Relaxed structures from a DFT study of Si in place of Al paired with C in place of N at the 180° domain wall on (10-10) in wurtzite AlN

They can include metastable forms and reference structures, such as a clean host or a free molecule. Learned potentials proposed many of the starting structures, and made any amorphous part.

The defect with the wall at one place (Al107CN107Si), relaxed in r2SCAN+rVV10:
216
Lattice="9.9454 0 0 0 9.3111 0 -0.0006 1.5534 24.2525" pbc="T T T"
N 2.722 2.242 0.94
Al 4.642 2.242 0.946
N 7.695 2.242 0.939
Al 9.615 2.243 0.947
N 2.722 5.346 0.94
Al 4.642 5.346 0.946
N 7.695 5.346 0.939
Al 9.615 5.346 0.947
N 2.722 8.45 0.94
Al 4.642 8.45 0.946
N 7.695 8.45 0.94
Al 9.615 8.45 0.946
N 0.253 0.691 1.816
Al 2.141 0.691 1.804
N 5.226 0.691 1.814
Al 7.114 0.691 1.803
N 0.253 3.794 1.818
Al 2.141 3.794 1.805
N 5.226 3.794 1.814
Al 7.114 3.794 1.803
N 0.253 6.898 1.816
Al 2.141 6.898 1.804
N 5.225 6.898 1.814
Al 7.114 6.898 1.803
N 2.732 0.691 3.603
Al 4.628 0.691 3.608
N 7.705 0.691 3.601
Al 9.6 0.69 3.611
N 2.732 3.794 3.604
Al 4.628 3.794 3.608
N 7.706 3.794 3.6
Al 9.601 3.794 3.614
N 2.732 6.898 3.603
Al 4.628 6.898 3.608
N 7.705 6.897 3.601
Al 9.6 6.898 3.611
N 0.247 2.24 4.506
Al 2.146 2.242 4.499
N 5.219 2.243 4.498
Al 7.119 2.244 4.495
N 0.247 5.348 4.506
Al 2.146 5.347 4.499
N 5.219 5.346 4.498
Al 7.119 5.345 4.495
N 0.247 8.45 4.504
Al 2.146 8.45 4.498
N 5.219 8.45 4.497
Al 7.118 8.45 4.494
N 2.732 2.242 6.293
Al 4.631 2.244 6.291
N 7.708 2.245 6.286
Al 9.605 2.239 6.301
N 2.732 5.347 6.293
Al 4.631 5.345 6.291
N 7.708 5.344 6.286
Al 9.605 5.35 6.301
N 2.735 8.45 6.292
Al 4.633 8.45 6.291
N 7.706 8.45 6.285
Al 9.602 8.45 6.297
N 0.25 0.682 7.206
Al 2.148 0.689 7.189
N 5.219 0.692 7.183
Al 7.118 0.694 7.178
N 0.248 3.794 7.193
Al 2.146 3.794 7.188
N 5.221 3.794 7.187
Al 7.12 3.794 7.189
N 0.25 6.907 7.206
Al 2.148 6.9 7.189
N 5.219 6.896 7.183
Al 7.118 6.895 7.178
N 2.733 0.691 8.982
Al 4.638 0.691 8.979
N 7.711 0.699 8.956
Al 9.598 0.693 8.997
N 2.737 3.795 8.98
Al 4.64 3.795 8.983
N 7.706 3.795 8.983
Al 9.602 3.795 8.984
N 2.733 6.899 8.982
Al 4.638 6.898 8.979
N 7.711 6.89 8.956
Al 9.598 6.896 8.997
N 0.25 2.242 9.879
Al 2.146 2.244 9.87
N 5.223 2.241 9.878
Al 7.122 2.236 9.878
N 0.25 5.347 9.879
Al 2.146 5.345 9.87
N 5.223 5.348 9.878
Al 7.122 5.353 9.878
Al 2.178 8.45 9.886
N 5.216 8.45 9.86
Al 7.122 8.45 9.865
N 0.26 8.45 9.969
N 2.74 2.244 11.663
Al 4.633 2.245 11.677
Al 9.599 2.235 11.668
N 7.721 2.26 11.677
N 2.741 5.345 11.663
Al 4.633 5.344 11.677
N 7.721 5.329 11.677
Al 9.599 5.354 11.668
Si 9.578 8.45 11.672
N 2.787 8.45 11.662
Al 4.677 8.45 11.673
C 7.795 8.45 11.672
N 0.246 3.795 12.534
Al 2.165 3.795 12.534
N 5.206 3.795 12.544
Al 7.129 3.795 12.543
Al 2.207 6.911 12.526
Al 7.13 6.89 12.546
N 0.268 6.979 12.481
N 0.267 9.921 12.48
Al 2.207 9.989 12.526
Al 7.13 10.01 12.545
N 5.196 6.886 12.553
N 5.196 10.014 12.553
Al 0.336 3.795 14.412
N 2.254 3.795 14.411
Al 5.303 3.795 14.422
N 7.222 3.795 14.422
Al 0.335 6.913 14.4
N 2.247 6.897 14.402
Al 5.305 6.894 14.425
N 7.213 6.884 14.437
Al 0.334 9.988 14.4
N 2.247 10.004 14.402
Al 5.305 10.007 14.425
N 7.213 10.017 14.437
Al 2.833 2.244 15.275
N 4.716 2.245 15.292
Al 7.803 2.246 15.283
N 9.697 2.235 15.264
Al 2.833 5.346 15.275
N 4.716 5.345 15.292
Al 7.803 5.344 15.283
N 9.697 5.355 15.264
Al 2.833 8.451 15.273
N 4.716 8.451 15.287
Al 7.796 8.451 15.265
N 9.691 8.45 15.273
Al 0.346 2.24 17.07
N 2.24 2.242 17.071
Al 5.32 2.244 17.083
N 7.217 2.246 17.082
N 2.24 5.348 17.071
Al 5.32 5.346 17.083
N 7.216 5.344 17.082
Al 0.346 5.35 17.07
Al 0.343 8.451 17.073
N 2.239 8.451 17.068
Al 5.321 8.451 17.08
N 7.216 8.451 17.074
Al 2.829 3.795 17.965
N 4.727 3.795 17.973
Al 7.803 3.795 17.972
N 9.703 3.795 17.959
Al 2.829 6.9 17.965
N 4.728 6.899 17.971
Al 7.801 6.9 17.967
N 9.701 6.899 17.964
Al 2.829 10.002 17.965
N 4.728 10.002 17.971
Al 7.801 10.002 17.967
N 9.701 10.002 17.964
Al 0.344 3.795 19.758
N 2.242 3.795 19.759
Al 5.316 3.795 19.766
N 7.216 3.795 19.765
Al 0.343 6.899 19.76
N 2.242 6.899 19.759
Al 5.316 6.899 19.765
N 7.216 6.899 19.762
Al 0.343 10.003 19.76
N 2.242 10.002 19.759
Al 5.317 10.003 19.765
N 7.216 10.002 19.762
Al 2.834 2.244 20.65
Al 2.834 5.347 20.65
N 4.729 2.243 20.658
Al 7.807 2.243 20.652
N 9.703 2.244 20.654
N 4.729 5.348 20.658
Al 7.807 5.348 20.652
N 9.703 5.347 20.654
Al 2.834 8.451 20.65
N 4.729 8.451 20.658
Al 7.807 8.451 20.651
N 9.702 8.451 20.655
N 2.236 2.244 22.445
N 7.21 2.243 22.446
N 2.236 5.348 22.444
N 7.209 5.348 22.446
N 2.236 8.451 22.445
N 7.209 8.451 22.446
Al 0.348 2.244 22.454
Al 5.321 2.244 22.457
Al 0.348 5.347 22.454
Al 5.321 5.348 22.457
Al 0.348 8.451 22.455
Al 5.321 8.451 22.457
Al 2.819 3.796 23.314
N 4.74 3.796 23.32
Al 7.793 3.796 23.314
N 9.713 3.796 23.32
Al 2.819 6.899 23.314
N 4.739 6.899 23.32
Al 7.793 6.899 23.314
N 9.713 6.899 23.32
Al 2.819 10.003 23.314
N 4.74 10.003 23.32
Al 7.793 10.003 23.314
N 9.713 10.003 23.32

The defect with the wall at one place (Al107CN107Si), relaxed in r2SCAN+rVV10:
216
Lattice="9.9454 0 0 0 9.3111 0 -0.0006 1.5534 24.2525" pbc="T T T"
N 2.721 2.242 0.94
Al 4.641 2.242 0.946
N 7.695 2.242 0.939
Al 9.614 2.243 0.947
N 2.721 5.346 0.94
Al 4.641 5.346 0.946
N 7.695 5.346 0.939
Al 9.615 5.346 0.947
N 2.721 8.45 0.94
Al 4.641 8.45 0.946
N 7.695 8.45 0.939
Al 9.615 8.45 0.946
N 0.252 0.69 1.816
Al 2.14 0.69 1.804
N 5.225 0.691 1.813
Al 7.113 0.691 1.802
N 0.252 3.794 1.818
Al 2.14 3.794 1.805
N 5.225 3.794 1.813
Al 7.113 3.794 1.802
N 0.252 6.898 1.816
Al 2.14 6.898 1.804
N 5.225 6.898 1.813
Al 7.113 6.898 1.802
N 2.731 0.691 3.603
Al 4.627 0.691 3.608
N 7.704 0.691 3.6
Al 9.599 0.69 3.611
N 2.73 3.794 3.604
Al 4.626 3.794 3.607
N 7.705 3.794 3.599
Al 9.6 3.794 3.614
N 2.731 6.898 3.603
Al 4.627 6.898 3.608
N 7.704 6.897 3.6
Al 9.599 6.898 3.611
N 0.246 2.24 4.506
Al 2.145 2.242 4.499
N 5.218 2.243 4.497
Al 7.118 2.244 4.494
N 0.246 5.348 4.506
Al 2.145 5.347 4.499
N 5.218 5.345 4.497
Al 7.118 5.345 4.494
N 0.246 8.45 4.504
Al 2.145 8.45 4.498
N 5.218 8.45 4.497
Al 7.117 8.45 4.493
N 2.731 2.242 6.293
Al 4.63 2.244 6.291
N 7.707 2.245 6.285
Al 9.603 2.239 6.3
N 2.731 5.347 6.293
Al 4.63 5.345 6.29
N 7.707 5.343 6.285
Al 9.603 5.35 6.3
N 2.733 8.45 6.291
Al 4.631 8.45 6.29
N 7.704 8.45 6.284
Al 9.6 8.45 6.297
N 0.249 0.682 7.207
Al 2.147 0.689 7.189
N 5.217 0.692 7.182
Al 7.116 0.694 7.177
N 0.247 3.794 7.193
Al 2.145 3.794 7.189
N 5.219 3.794 7.187
Al 7.119 3.794 7.188
N 0.249 6.907 7.207
Al 2.147 6.9 7.189
N 5.217 6.896 7.182
Al 7.116 6.895 7.177
N 2.731 0.691 8.982
Al 4.635 0.692 8.977
N 7.709 0.7 8.954
Al 9.595 0.693 8.997
N 2.735 3.795 8.981
Al 4.637 3.795 8.981
N 7.704 3.795 8.981
Al 9.598 3.795 8.982
N 2.731 6.899 8.982
Al 4.635 6.898 8.977
N 7.709 6.889 8.954
Al 9.595 6.896 8.997
N 0.248 2.242 9.879
Al 2.146 2.244 9.874
N 5.22 2.242 9.877
Al 7.121 2.237 9.881
N 0.248 5.347 9.879
Al 2.146 5.345 9.874
N 5.22 5.348 9.877
Al 7.121 5.352 9.881
Al 2.181 8.45 9.891
N 5.214 8.45 9.859
Al 7.122 8.45 9.864
N 0.26 8.45 9.973
N 2.73 2.242 11.668
Al 4.635 2.244 11.672
Al 9.598 2.237 11.662
N 7.712 2.263 11.676
N 2.73 5.347 11.668
Al 4.635 5.345 11.672
N 7.712 5.327 11.676
Al 9.598 5.352 11.662
Si 9.576 8.45 11.67
N 2.778 8.45 11.667
Al 4.682 8.45 11.67
C 7.786 8.45 11.669
Al 2.179 6.913 12.55
N 0.261 6.979 12.515
N 0.261 9.921 12.515
Al 2.179 9.988 12.55
N 0.251 3.795 12.562
Al 2.147 3.795 12.559
N 5.217 3.795 12.568
Al 7.114 3.795 12.566
N 5.214 6.885 12.573
Al 7.12 6.89 12.566
N 5.214 10.016 12.573
Al 7.12 10.011 12.566
N 2.74 6.9 14.35
N 2.74 10.001 14.35
N 2.743 3.795 14.351
Al 4.63 3.795 14.366
N 7.712 3.795 14.363
Al 9.598 3.795 14.359
Al 4.632 6.897 14.365
N 7.717 6.882 14.377
Al 9.594 6.912 14.357
Al 4.632 10.004 14.365
N 7.717 10.019 14.377
Al 9.593 9.989 14.357
N 0.245 2.235 15.203
Al 2.163 2.243 15.215
N 5.205 2.245 15.235
Al 7.126 2.248 15.234
Al 2.163 5.347 15.215
N 5.205 5.345 15.235
Al 7.126 5.342 15.234
N 0.245 5.354 15.203
N 0.241 8.45 15.221
Al 2.16 8.45 15.22
N 5.209 8.45 15.227
Al 7.131 8.45 15.216
Al 0.333 2.24 17.092
N 2.252 2.243 17.094
Al 5.304 2.244 17.111
N 7.223 2.246 17.11
Al 0.333 5.35 17.092
N 2.252 5.348 17.094
Al 5.304 5.346 17.111
N 7.223 5.344 17.11
Al 0.333 8.451 17.102
N 2.252 8.451 17.097
Al 5.309 8.451 17.105
N 7.226 8.451 17.1
Al 2.832 3.795 17.959
N 4.719 3.795 17.978
Al 7.808 3.795 17.967
N 9.697 3.795 17.961
Al 2.835 6.899 17.96
N 4.722 6.9 17.974
Al 7.806 6.899 17.962
N 9.695 6.898 17.967
Al 2.835 10.003 17.96
N 4.722 10.001 17.975
Al 7.806 10.002 17.962
N 9.695 10.003 17.967
Al 0.347 3.795 19.762
N 2.242 3.795 19.759
Al 5.32 3.795 19.771
N 7.217 3.795 19.765
Al 0.347 6.898 19.765
N 2.243 6.899 19.759
Al 5.32 6.899 19.77
N 7.217 6.899 19.762
Al 0.347 10.003 19.765
N 2.243 10.003 19.759
Al 5.32 10.002 19.77
N 7.217 10.002 19.762
Al 2.833 2.244 20.649
Al 2.833 5.347 20.649
Al 2.833 8.451 20.649
N 4.73 2.243 20.658
Al 7.806 2.243 20.651
N 9.703 2.244 20.654
N 4.73 5.348 20.658
Al 7.806 5.348 20.651
N 9.703 5.346 20.654
N 4.729 8.451 20.658
Al 7.806 8.451 20.65
N 9.703 8.451 20.655
N 2.236 2.244 22.445
N 7.209 2.243 22.446
N 2.236 5.347 22.445
N 7.209 5.348 22.446
N 2.236 8.451 22.445
N 7.209 8.451 22.446
Al 0.349 2.244 22.455
Al 5.321 2.243 22.458
Al 0.349 5.347 22.455
Al 5.321 5.348 22.458
Al 0.349 8.451 22.456
Al 5.321 8.451 22.458
Al 2.819 3.795 23.313
N 4.739 3.795 23.32
Al 7.793 3.795 23.314
N 9.713 3.795 23.32
Al 2.819 6.899 23.313
N 4.739 6.899 23.32
Al 7.793 6.899 23.314
N 9.713 6.899 23.32
Al 2.819 10.003 23.313
N 4.739 10.003 23.32
Al 7.793 10.003 23.314
N 9.713 10.003 23.319
